Relaxed structures from a DFT study of S at the coincidence interface of Cu(111) with Ti(0001)

They can include metastable forms and reference structures, such as a clean host or a free molecule. Learned potentials proposed many of the starting structures, and made any amorphous part.

A slab (Cu84STi36, net moment 8.2 μB), relaxed in r2SCAN with the first 21 atoms held:
121
Lattice="7.5846 4.379 0 -7.5846 4.379 0 0 0 34.55" pbc="T T F"
Ti -0.796 1.485 13.37
Ti -3.325 2.944 13.371
Ti 1.732 2.944 13.371
Ti -5.853 4.404 13.387
Ti -0.796 4.404 13.387
Ti 4.26 4.404 13.387
Ti -3.324 5.863 13.37
Ti 1.732 5.863 13.37
Ti -0.796 7.323 13.371
Cu -2.06 2.221 15.617
Cu 0.474 2.211 15.617
Cu 2.997 2.221 15.617
Cu -3.33 4.401 15.617
Cu 1.726 4.401 15.617
Cu 6.783 4.401 15.617
Cu -2.054 6.59 15.617
Cu 0.468 6.6 15.617
Cu 3.002 6.59 15.617
Cu -5.853 4.404 15.825
Cu -0.796 4.404 15.825
Cu 4.26 4.404 15.825
S -1.244 3.629 4.852
Ti -2.404 1.618 6.334
Ti -0.052 5.693 6.285
Ti 2.582 1.496 6.478
Ti 0.174 2.916 6.593
Ti 5.087 2.998 6.562
Ti 2.63 4.417 6.564
Ti -2.57 4.499 6.596
Ti 2.508 7.305 6.551
Ti 0.065 8.717 6.552
Ti -0.84 1.454 8.698
Ti -3.331 2.889 8.698
Ti -0.793 4.407 8.721
Ti -5.816 4.465 8.706
Ti 4.322 4.506 8.687
Ti 1.624 5.846 8.662
Ti -0.758 7.219 8.661
Ti 1.808 2.928 8.767
Ti -3.375 5.924 8.768
Ti -2.479 1.487 11.138
Ti -5.025 2.949 11.147
Ti 0.042 2.949 11.145
Ti 5.101 2.974 11.147
Ti -7.524 4.391 11.146
Ti -2.474 4.399 11.145
Ti 2.604 4.414 11.147
Ti 0.032 5.838 11.125
Ti -5.023 5.84 11.166
Cu -0.792 1.486 17.744
Cu -3.32 5.865 17.743
Cu 1.736 5.865 17.743
Cu 1.736 1.506 17.784
Cu -4.569 3.666 17.784
Cu -2.073 3.667 17.786
Cu 0.488 3.666 17.784
Cu 2.983 3.667 17.786
Cu 5.544 3.666 17.784
Cu -0.792 5.884 17.785
Cu 4.264 5.884 17.784
Cu 0.455 8.046 17.786
Cu 0.47 0.758 19.836
Cu -0.792 2.943 19.836
Cu 4.264 2.943 19.836
Cu -4.583 5.137 19.835
Cu -2.058 5.137 19.836
Cu 0.474 5.137 19.836
Cu 2.998 5.137 19.836
Cu 5.53 5.137 19.835
Cu 1.736 7.322 19.835
Cu -3.321 2.947 19.853
Cu 1.736 2.947 19.853
Cu -0.792 7.326 19.853
Cu -2.056 2.215 21.907
Cu 0.47 2.216 21.906
Cu 3.001 2.215 21.907
Cu -5.849 4.405 21.902
Cu -3.321 4.407 21.907
Cu -0.793 4.405 21.902
Cu 1.735 4.407 21.907
Cu 4.264 4.405 21.902
Cu 6.792 4.407 21.907
Cu -2.058 6.595 21.906
Cu 0.473 6.594 21.907
Cu 2.998 6.595 21.906
Cu -0.79 1.488 23.973
Cu 1.738 1.488 23.971
Cu -4.583 3.678 23.971
Cu -2.054 3.678 23.971
Cu 0.474 3.678 23.971
Cu 3.002 3.677 23.971
Cu 5.53 3.678 23.971
Cu -3.318 5.867 23.973
Cu -0.79 5.867 23.971
Cu 1.738 5.867 23.973
Cu 4.266 5.867 23.971
Cu 0.474 8.056 23.971
Cu 0.477 0.76 26.03
Cu -3.315 2.949 26.03
Cu -0.787 2.949 26.03
Cu 1.741 2.949 26.03
Cu 4.269 2.949 26.03
Cu -4.579 5.139 26.03
Cu -2.051 5.139 26.03
Cu 0.477 5.139 26.03
Cu 3.005 5.139 26.03
Cu 5.533 5.139 26.03
Cu -0.787 7.328 26.03
Cu 1.741 7.328 26.03
Cu -2.051 2.219 28.072
Cu 0.477 2.219 28.072
Cu 3.005 2.219 28.072
Cu -5.844 4.409 28.072
Cu -3.315 4.409 28.072
Cu -0.787 4.409 28.072
Cu 1.741 4.409 28.072
Cu 4.269 4.409 28.072
Cu 6.797 4.409 28.072
Cu -2.051 6.598 28.072
Cu 0.477 6.598 28.072
Cu 3.005 6.598 28.072

A slab (Cu84STi36, net moment 8.3 μB), relaxed in r2SCAN with the first 21 atoms held:
121
Lattice="7.5846 4.379 0 -7.5846 4.379 0 0 0 34.55" pbc="T T F"
Ti -0.796 1.485 13.37
Ti -3.325 2.944 13.371
Ti 1.732 2.944 13.371
Ti -5.853 4.404 13.387
Ti -0.796 4.404 13.387
Ti 4.26 4.404 13.387
Ti -3.324 5.863 13.37
Ti 1.732 5.863 13.37
Ti -0.796 7.323 13.371
Cu -2.06 2.221 15.617
Cu 0.474 2.211 15.617
Cu 2.997 2.221 15.617
Cu -3.33 4.401 15.617
Cu 1.726 4.401 15.617
Cu 6.783 4.401 15.617
Cu -2.054 6.59 15.617
Cu 0.468 6.6 15.617
Cu 3.002 6.59 15.617
Cu -5.853 4.404 15.825
Cu -0.796 4.404 15.825
Cu 4.26 4.404 15.825
S 0.886 1.487 4.769
Ti 0.028 2.974 6.444
Ti -7.558 4.374 6.444
Ti -4.976 5.865 6.444
Ti -2.507 1.487 6.526
Ti -4.996 2.919 6.528
Ti -2.486 4.403 6.526
Ti 2.583 4.426 6.526
Ti 0.048 5.866 6.526
Ti -2.482 7.322 6.526
Ti -0.784 1.484 8.684
Ti -3.323 2.946 8.717
Ti 1.725 2.933 8.684
Ti -5.859 4.413 8.681
Ti -0.794 4.398 8.708
Ti 4.261 4.402 8.71
Ti -3.333 5.863 8.712
Ti 1.728 5.862 8.717
Ti -0.793 7.329 8.712
Ti -2.487 1.467 11.149
Ti -5.02 2.963 11.148
Ti 0.04 2.957 11.13
Ti -7.517 4.404 11.131
Ti 2.592 4.398 11.149
Ti -5.022 5.846 11.131
Ti 5.094 2.96 11.152
Ti -2.463 4.401 11.153
Ti 0.038 5.847 11.153
Cu -0.792 1.486 17.743
Cu -3.32 5.865 17.743
Cu 1.736 5.865 17.743
Cu 1.736 1.506 17.784
Cu -4.569 3.666 17.784
Cu -2.073 3.666 17.786
Cu 0.488 3.666 17.784
Cu 2.983 3.666 17.786
Cu 5.544 3.666 17.784
Cu -0.792 5.884 17.784
Cu 4.264 5.885 17.784
Cu 0.455 8.045 17.786
Cu 0.47 0.758 19.836
Cu -0.792 2.943 19.836
Cu 4.265 2.943 19.835
Cu -4.582 5.137 19.835
Cu -2.058 5.137 19.836
Cu 0.474 5.137 19.835
Cu 2.998 5.137 19.836
Cu 5.53 5.137 19.835
Cu 1.736 7.322 19.835
Cu -3.321 2.947 19.853
Cu 1.736 2.946 19.853
Cu -0.793 7.325 19.853
Cu -2.056 2.215 21.907
Cu 0.47 2.215 21.906
Cu 3.001 2.215 21.907
Cu -5.849 4.405 21.902
Cu -3.321 4.407 21.907
Cu -0.793 4.405 21.902
Cu 1.735 4.407 21.907
Cu 4.264 4.405 21.902
Cu 6.792 4.407 21.907
Cu -2.058 6.594 21.906
Cu 0.473 6.594 21.907
Cu 2.998 6.594 21.906
Cu -0.79 1.488 23.972
Cu 1.738 1.488 23.971
Cu -4.582 3.678 23.971
Cu -2.054 3.677 23.971
Cu 0.474 3.677 23.971
Cu 3.002 3.677 23.971
Cu 5.53 3.678 23.971
Cu -3.318 5.867 23.973
Cu -0.79 5.867 23.97
Cu 1.738 5.867 23.973
Cu 4.266 5.867 23.971
Cu 0.474 8.056 23.971
Cu 0.477 0.76 26.03
Cu -3.315 2.949 26.03
Cu -0.787 2.949 26.03
Cu 1.741 2.949 26.03
Cu 4.269 2.949 26.03
Cu -4.579 5.139 26.03
Cu -2.051 5.139 26.03
Cu 0.477 5.139 26.03
Cu 3.005 5.138 26.03
Cu 5.533 5.139 26.03
Cu -0.787 7.328 26.03
Cu 1.741 7.328 26.03
Cu -2.051 2.219 28.072
Cu 0.477 2.219 28.072
Cu 3.005 2.219 28.072
Cu -5.844 4.409 28.072
Cu -3.315 4.409 28.072
Cu -0.787 4.409 28.072
Cu 1.741 4.409 28.072
Cu 4.269 4.409 28.072
Cu 6.797 4.409 28.072
Cu -2.051 6.598 28.072
Cu 0.477 6.598 28.072
Cu 3.005 6.598 28.072

A slab (Cu84STi36, net moment 8.3 μB), relaxed in r2SCAN with the first 21 atoms held:
121
Lattice="7.5846 4.379 0 -7.5846 4.379 0 0 0 34.55" pbc="T T F"
Ti -0.796 1.485 13.37
Ti -3.325 2.944 13.371
Ti 1.732 2.944 13.371
Ti -5.853 4.404 13.387
Ti -0.796 4.404 13.387
Ti 4.26 4.404 13.387
Ti -3.324 5.863 13.37
Ti 1.732 5.863 13.37
Ti -0.796 7.323 13.371
Cu -2.06 2.221 15.617
Cu 0.474 2.211 15.617
Cu 2.997 2.221 15.617
Cu -3.33 4.401 15.617
Cu 1.726 4.401 15.617
Cu 6.783 4.401 15.617
Cu -2.054 6.59 15.617
Cu 0.468 6.6 15.617
Cu 3.002 6.59 15.617
Cu -5.853 4.404 15.825
Cu -0.796 4.404 15.825
Cu 4.26 4.404 15.825
S -1.654 2.938 4.769
Ti -2.498 1.448 6.449
Ti 0.08 2.939 6.434
Ti -2.498 4.432 6.449
Ti -5.03 2.938 6.517
Ti -7.527 4.379 6.53
Ti 2.572 4.4 6.528
Ti -5.008 5.86 6.529
Ti 0.063 5.886 6.534
Ti -2.479 7.316 6.52
Ti -0.798 1.496 8.684
Ti -3.316 2.94 8.684
Ti 1.718 2.941 8.71
Ti -5.848 4.395 8.71
Ti -0.798 4.385 8.682
Ti 4.265 4.399 8.708
Ti -3.317 5.858 8.713
Ti 1.74 5.862 8.716
Ti -0.805 7.322 8.716
Ti -2.49 1.468 11.131
Ti -5.013 2.959 11.148
Ti 0.036 2.958 11.131
Ti -7.521 4.404 11.149
Ti -2.461 4.398 11.131
Ti 0.035 5.842 11.149
Ti 5.095 2.958 11.153
Ti 2.593 4.4 11.152
Ti -5.02 5.845 11.152
Cu -0.792 1.486 17.743
Cu -3.32 5.865 17.743
Cu 1.736 5.865 17.743
Cu 1.736 1.506 17.784
Cu -4.569 3.666 17.784
Cu -2.073 3.666 17.786
Cu 0.488 3.666 17.784
Cu 2.983 3.666 17.786
Cu 5.544 3.666 17.784
Cu -0.792 5.885 17.784
Cu 4.264 5.884 17.784
Cu 0.455 8.045 17.786
Cu 0.47 0.758 19.836
Cu -0.792 2.943 19.836
Cu 4.264 2.943 19.835
Cu -4.583 5.137 19.835
Cu -2.058 5.137 19.836
Cu 0.474 5.137 19.835
Cu 2.998 5.137 19.836
Cu 5.53 5.137 19.835
Cu 1.736 7.322 19.835
Cu -3.321 2.947 19.853
Cu 1.736 2.946 19.853
Cu -0.793 7.325 19.853
Cu -2.056 2.215 21.907
Cu 0.47 2.216 21.906
Cu 3.001 2.215 21.907
Cu -5.849 4.405 21.902
Cu -3.321 4.407 21.907
Cu -0.793 4.405 21.902
Cu 1.735 4.407 21.907
Cu 4.264 4.405 21.902
Cu 6.792 4.407 21.907
Cu -2.058 6.594 21.906
Cu 0.473 6.594 21.907
Cu 2.998 6.594 21.906
Cu -0.79 1.488 23.973
Cu 1.738 1.488 23.97
Cu -4.583 3.678 23.971
Cu -2.054 3.677 23.971
Cu 0.474 3.678 23.971
Cu 3.002 3.677 23.971
Cu 5.53 3.678 23.971
Cu -3.318 5.867 23.973
Cu -0.79 5.867 23.971
Cu 1.738 5.867 23.973
Cu 4.266 5.867 23.971
Cu 0.474 8.056 23.971
Cu 0.477 0.76 26.03
Cu -3.315 2.949 26.03
Cu -0.787 2.949 26.03
Cu 1.741 2.949 26.03
Cu 4.269 2.949 26.03
Cu -4.579 5.139 26.03
Cu -2.051 5.139 26.03
Cu 0.477 5.139 26.03
Cu 3.005 5.139 26.03
Cu 5.533 5.139 26.03
Cu -0.787 7.328 26.03
Cu 1.741 7.328 26.03
Cu -2.051 2.219 28.072
Cu 0.477 2.219 28.072
Cu 3.005 2.219 28.072
Cu -5.844 4.409 28.072
Cu -3.316 4.409 28.072
Cu -0.787 4.409 28.072
Cu 1.741 4.409 28.072
Cu 4.269 4.409 28.072
Cu 6.797 4.409 28.072
Cu -2.051 6.598 28.072
Cu 0.477 6.598 28.072
Cu 3.005 6.598 28.072

A slab (Cu84STi36, net moment 9.8 μB), relaxed in r2SCAN with the first 21 atoms held:
121
Lattice="7.5846 4.379 0 -7.5846 4.379 0 0 0 34.55" pbc="T T F"
Ti -0.796 1.485 13.37
Ti -3.325 2.944 13.371
Ti 1.732 2.944 13.371
Ti -5.853 4.404 13.387
Ti -0.796 4.404 13.387
Ti 4.26 4.404 13.387
Ti -3.324 5.863 13.37
Ti 1.732 5.863 13.37
Ti -0.796 7.323 13.371
Cu -2.06 2.221 15.617
Cu 0.474 2.211 15.617
Cu 2.997 2.221 15.617
Cu -3.33 4.401 15.617
Cu 1.726 4.401 15.617
Cu 6.783 4.401 15.617
Cu -2.054 6.59 15.617
Cu 0.468 6.6 15.617
Cu 3.002 6.59 15.617
Cu -5.853 4.404 15.825
Cu -0.796 4.404 15.825
Cu 4.26 4.404 15.825
Ti 0.045 0.035 6.495
Ti -2.479 1.498 6.494
Ti 2.577 1.498 6.495
Ti -5.008 2.951 6.49
Ti 0.049 2.951 6.49
Ti 5.105 2.951 6.491
Ti -2.484 4.415 6.495
Ti 2.572 4.414 6.495
Ti 0.049 5.876 6.494
Ti -0.794 1.495 8.695
Ti -3.326 2.952 8.695
Ti 1.73 2.952 8.695
Ti -5.851 4.41 8.69
Ti -0.795 4.41 8.689
Ti 4.262 4.411 8.689
Ti -3.323 5.874 8.695
Ti 1.734 5.874 8.695
Ti -0.797 7.331 8.695
Ti -2.491 1.472 11.145
Ti -5.018 2.963 11.145
Ti 0.038 2.963 11.145
Ti 5.095 2.963 11.145
Ti -7.519 4.406 11.145
Ti -2.463 4.406 11.145
Ti 2.594 4.406 11.145
Ti -5.018 5.85 11.145
Ti 0.038 5.85 11.144
Cu -0.792 1.486 17.743
Cu -3.321 5.865 17.743
Cu 1.736 5.865 17.742
Cu 1.736 1.506 17.781
Cu -4.569 3.666 17.784
Cu -2.073 3.666 17.787
Cu 0.487 3.666 17.785
Cu 2.983 3.667 17.786
Cu 5.544 3.665 17.781
Cu -0.792 5.884 17.786
Cu 4.264 5.884 17.785
Cu 0.455 8.045 17.786
Cu 0.47 0.758 19.834
Cu -0.791 2.943 19.836
Cu 4.265 2.943 19.834
Cu -4.583 5.138 19.837
Cu -2.058 5.137 19.836
Cu 0.475 5.138 19.837
Cu 2.999 5.137 19.834
Cu 5.53 5.136 19.837
Cu 1.737 7.322 19.834
Cu -3.321 2.946 19.853
Cu 1.736 2.946 19.852
Cu -0.792 7.325 19.852
Cu -2.055 2.215 21.904
Cu 0.473 2.215 21.907
Cu 3.002 2.218 21.907
Cu -5.849 4.404 21.903
Cu -3.32 4.407 21.904
Cu -0.791 4.406 21.899
Cu 1.738 4.406 21.907
Cu 4.262 4.405 21.903
Cu 6.795 4.407 21.907
Cu -2.057 6.597 21.907
Cu 0.473 6.596 21.907
Cu 2.997 6.593 21.907
Cu -0.79 1.49 23.967
Cu 1.743 1.485 23.974
Cu -4.58 3.678 23.966
Cu -2.053 3.678 23.965
Cu 0.473 3.677 23.967
Cu 3.003 3.677 23.98
Cu 5.531 3.683 23.974
Cu -3.316 5.865 23.967
Cu -0.791 5.865 23.966
Cu 1.735 5.864 23.977
Cu 4.268 5.868 23.966
Cu 0.474 8.057 23.98
Cu 0.468 0.768 26.023
Cu 4.272 2.937 26.023
Cu -3.305 2.954 26.037
Cu -0.796 2.955 26.04
Cu 1.729 2.954 26.023
Cu -4.566 5.133 26.044
Cu -2.051 5.127 26.04
Cu 0.464 5.131 26.044
Cu 3.017 5.147 26.023
Cu 5.535 5.152 26.044
Cu -0.788 7.314 26.023
Cu 1.755 7.333 26.023
Cu -2.05 2.135 28.134
Cu 0.491 2.212 28.065
Cu 2.986 2.239 28.058
Cu -5.869 4.417 28.058
Cu 1.769 4.417 28.059
Cu 4.264 4.382 28.058
Cu 6.806 4.381 28.058
Cu -3.387 4.451 28.135
Cu -0.714 4.451 28.137
Cu -2.05 6.613 28.065
Cu 0.498 6.618 28.059
Cu 2.994 6.591 28.067
S -2.052 3.678 29.713

A slab (Cu83STi36, net moment 8.3 μB), relaxed in r2SCAN with the first 21 atoms held:
120
Lattice="7.5846 4.379 0 -7.5846 4.379 0 0 0 34.55" pbc="T T F"
Ti -0.796 1.485 13.37
Ti -3.325 2.944 13.371
Ti 1.732 2.944 13.371
Ti -5.853 4.404 13.387
Ti -0.796 4.404 13.387
Ti 4.26 4.404 13.387
Ti -3.324 5.863 13.37
Ti 1.732 5.863 13.37
Ti -0.796 7.323 13.371
Cu -2.06 2.221 15.617
Cu 0.474 2.211 15.617
Cu 2.997 2.221 15.617
Cu -3.33 4.401 15.617
Cu 1.726 4.401 15.617
Cu 6.783 4.401 15.617
Cu -2.054 6.59 15.617
Cu 0.468 6.6 15.617
Cu 3.002 6.59 15.617
Cu -5.853 4.404 15.825
Cu -0.796 4.404 15.825
Cu 4.26 4.404 15.825
S 0.878 1.481 4.769
Ti 0.031 2.974 6.446
Ti -4.977 5.866 6.44
Ti -2.503 1.487 6.522
Ti -4.995 2.918 6.529
Ti -7.557 4.373 6.451
Ti -2.485 4.403 6.53
Ti 2.585 4.427 6.532
Ti 0.049 5.866 6.524
Ti -2.481 7.321 6.528
Ti -0.786 1.486 8.685
Ti -3.321 2.941 8.718
Ti 1.727 2.929 8.685
Ti -5.854 4.415 8.682
Ti -0.79 4.399 8.709
Ti 4.265 4.404 8.711
Ti -3.335 5.864 8.713
Ti 1.726 5.864 8.719
Ti -0.793 7.325 8.714
Ti -2.486 1.467 11.149
Ti -5.019 2.962 11.148
Ti 0.04 2.957 11.131
Ti -7.517 4.404 11.131
Ti 2.593 4.398 11.149
Ti -5.021 5.845 11.132
Ti 5.095 2.959 11.153
Ti -2.463 4.401 11.153
Ti 0.038 5.846 11.154
Cu -0.793 1.486 17.744
Cu -3.321 5.864 17.742
Cu 1.735 5.865 17.742
Cu 1.735 1.505 17.785
Cu -4.569 3.666 17.783
Cu -2.074 3.666 17.786
Cu 0.487 3.666 17.785
Cu 2.982 3.666 17.787
Cu 5.543 3.665 17.783
Cu -0.793 5.885 17.783
Cu 4.263 5.884 17.784
Cu 0.455 8.045 17.786
Cu 0.469 0.759 19.838
Cu -0.792 2.943 19.838
Cu 4.263 2.942 19.834
Cu -4.582 5.137 19.836
Cu -2.057 5.136 19.835
Cu 0.473 5.138 19.836
Cu 2.996 5.137 19.835
Cu 5.529 5.136 19.835
Cu 1.736 7.324 19.835
Cu -3.32 2.945 19.853
Cu 1.734 2.946 19.855
Cu -0.794 7.327 19.852
Cu -2.055 2.213 21.908
Cu 0.469 2.215 21.913
Cu 2.999 2.214 21.908
Cu -5.848 4.407 21.904
Cu -3.319 4.405 21.903
Cu -0.791 4.405 21.904
Cu 1.733 4.407 21.908
Cu 4.26 4.403 21.899
Cu 6.79 4.409 21.908
Cu -2.059 6.595 21.903
Cu 0.472 6.597 21.903
Cu 2.998 6.594 21.903
Cu -0.786 1.49 23.982
Cu 1.737 1.489 23.98
Cu -4.578 3.68 23.966
Cu -2.047 3.674 23.969
Cu 0.474 3.676 23.98
Cu 2.997 3.674 23.97
Cu 5.527 3.679 23.966
Cu -3.316 5.863 23.968
Cu -0.786 5.869 23.966
Cu 1.736 5.87 23.967
Cu 4.266 5.864 23.966
Cu 0.475 8.065 23.969
Cu -3.313 2.95 26.016
Cu 4.266 2.95 26.016
Cu -4.589 5.143 26.026
Cu -2.051 5.135 26.016
Cu 0.476 5.129 26.026
Cu 3.004 5.135 26.016
Cu 5.542 5.144 26.026
Cu -0.786 7.33 26.016
Cu 1.738 7.33 26.016
Cu 0.477 0.783 26.065
Cu -0.767 2.938 26.065
Cu 1.721 2.938 26.064
Cu -2.077 2.218 28.037
Cu 3.028 2.217 28.037
Cu -5.831 4.388 28.039
Cu -0.799 4.431 28.038
Cu 1.75 4.431 28.037
Cu 6.783 4.387 28.037
Cu -3.314 4.407 28.066
Cu 4.266 4.407 28.065
Cu -2.052 6.598 28.072
Cu 0.476 6.601 28.066
Cu 3.004 6.598 28.072

A slab (Cu84STi36, net moment 9.8 μB), relaxed in r2SCAN with the first 21 atoms held:
121
Lattice="7.5846 4.379 0 -7.5846 4.379 0 0 0 34.55" pbc="T T F"
Ti -0.796 1.485 13.37
Ti -3.325 2.944 13.371
Ti 1.732 2.944 13.371
Ti -5.853 4.404 13.387
Ti -0.796 4.404 13.387
Ti 4.26 4.404 13.387
Ti -3.324 5.863 13.37
Ti 1.732 5.863 13.37
Ti -0.796 7.323 13.371
Cu -2.06 2.221 15.617
Cu 0.474 2.211 15.617
Cu 2.997 2.221 15.617
Cu -3.33 4.401 15.617
Cu 1.726 4.401 15.617
Cu 6.783 4.401 15.617
Cu -2.054 6.59 15.617
Cu 0.468 6.6 15.617
Cu 3.002 6.59 15.617
Cu -5.853 4.404 15.825
Cu -0.796 4.404 15.825
Cu 4.26 4.404 15.825
Ti 0.044 0.034 6.494
Ti -2.48 1.497 6.493
Ti 2.576 1.497 6.493
Ti -5.009 2.951 6.489
Ti 0.048 2.95 6.49
Ti 5.105 2.95 6.489
Ti -2.485 4.414 6.494
Ti 2.572 4.413 6.494
Ti 0.048 5.875 6.494
Ti -0.795 1.494 8.694
Ti -3.326 2.951 8.694
Ti 1.73 2.951 8.694
Ti -5.851 4.41 8.689
Ti -0.795 4.41 8.689
Ti 4.262 4.41 8.689
Ti -3.324 5.873 8.694
Ti 1.733 5.873 8.694
Ti -0.798 7.33 8.694
Ti -2.491 1.471 11.145
Ti -5.018 2.963 11.145
Ti 0.039 2.963 11.144
Ti 5.095 2.962 11.144
Ti -7.519 4.405 11.145
Ti -2.463 4.405 11.145
Ti 2.594 4.405 11.145
Ti -5.019 5.85 11.145
Ti 0.038 5.85 11.145
Cu -0.792 1.486 17.743
Cu -3.322 5.866 17.744
Cu 1.735 5.865 17.742
Cu 1.734 1.505 17.785
Cu -4.569 3.666 17.785
Cu -2.074 3.666 17.785
Cu 0.487 3.666 17.785
Cu 2.983 3.666 17.786
Cu 5.543 3.666 17.785
Cu -0.792 5.885 17.783
Cu 4.264 5.885 17.784
Cu 0.454 8.047 17.786
Cu 0.469 0.758 19.841
Cu -0.792 2.943 19.835
Cu 4.263 2.943 19.837
Cu -4.584 5.137 19.835
Cu -2.059 5.137 19.831
Cu 0.473 5.138 19.839
Cu 2.997 5.138 19.831
Cu 5.53 5.138 19.835
Cu 1.735 7.324 19.835
Cu -3.321 2.947 19.856
Cu 1.735 2.947 19.853
Cu -0.793 7.326 19.853
Cu -2.055 2.215 21.908
Cu 0.47 2.217 21.911
Cu 2.999 2.216 21.908
Cu -5.849 4.406 21.907
Cu -3.321 4.41 21.904
Cu -0.795 4.407 21.899
Cu 1.737 4.408 21.903
Cu 4.262 4.407 21.898
Cu 6.791 4.408 21.911
Cu -2.058 6.594 21.903
Cu 0.472 6.597 21.909
Cu 2.997 6.593 21.903
Cu -0.789 1.488 23.979
Cu 1.735 1.487 23.978
Cu -4.579 3.676 23.968
Cu -2.053 3.677 23.968
Cu 0.473 3.684 23.968
Cu 2.999 3.678 23.97
Cu 5.524 3.676 23.968
Cu -3.321 5.866 23.971
Cu -0.791 5.869 23.969
Cu 1.737 5.87 23.97
Cu 4.267 5.867 23.968
Cu 0.473 8.059 23.977
Cu -3.303 2.943 26.025
Cu -0.774 2.95 26.039
Cu 1.726 2.948 26.039
Cu 4.254 2.943 26.026
Cu -4.59 5.129 26.039
Cu -2.052 5.141 26.009
Cu 3.005 5.14 26.009
Cu 5.541 5.128 26.039
Cu 0.476 5.155 26.025
Cu -0.794 7.343 26.039
Cu 1.746 7.343 26.039
Cu 0.475 0.76 26.058
Cu -2.064 2.228 28.069
Cu 3.015 2.228 28.072
Cu 0.475 2.292 28.147
Cu -5.784 4.375 28.147
Cu -3.292 4.4 28.053
Cu -0.792 4.437 28.052
Cu 1.743 4.437 28.053
Cu 4.243 4.401 28.053
Cu -2.074 6.584 28.054
Cu 0.476 6.587 28.069
Cu 3.025 6.584 28.052
Cu 6.736 4.376 28.15
S 0.477 0.764 29.742
